Relaxed surfaces of MnIrBr6 (C2)

Miller indices refer to the conventional cell with roughly a = 6.5 Å, b = 11.0 Å, c = 6.8 Å, beta = 109.0°. A slab's termination, or an adsorbate's site, needn't be the most stable one. Unless it was free, the lattice is the bulk crystal's, which may come from another functional.

A (001) slab (12 Br, 2 Ir and 2 Mn atoms, net moment 8 μB), relaxed in r2SCAN:
16
Lattice="6.4681 0 0 -3.2197 5.6098 0 0 0 23.4201" pbc="T T F"
Br 2.71 0.772 7.169
Br -0.625 2.862 7.158
Br 2.851 4.733 7.18
Mn 4.887 0.924 8.593
Ir -1.577 4.655 8.608
Br 3.934 2.845 10.024
Br 0.458 4.72 10.026
Br 0.573 0.767 10.057
Br 4.772 1 13.394
Br 1.79 2.868 13.363
Br -1.559 4.529 13.396
Ir 3.815 2.797 14.812
Mn 0.581 4.658 14.827
Br 2.732 4.528 16.24
Br 2.849 1.012 16.251
Br -0.623 2.864 16.262
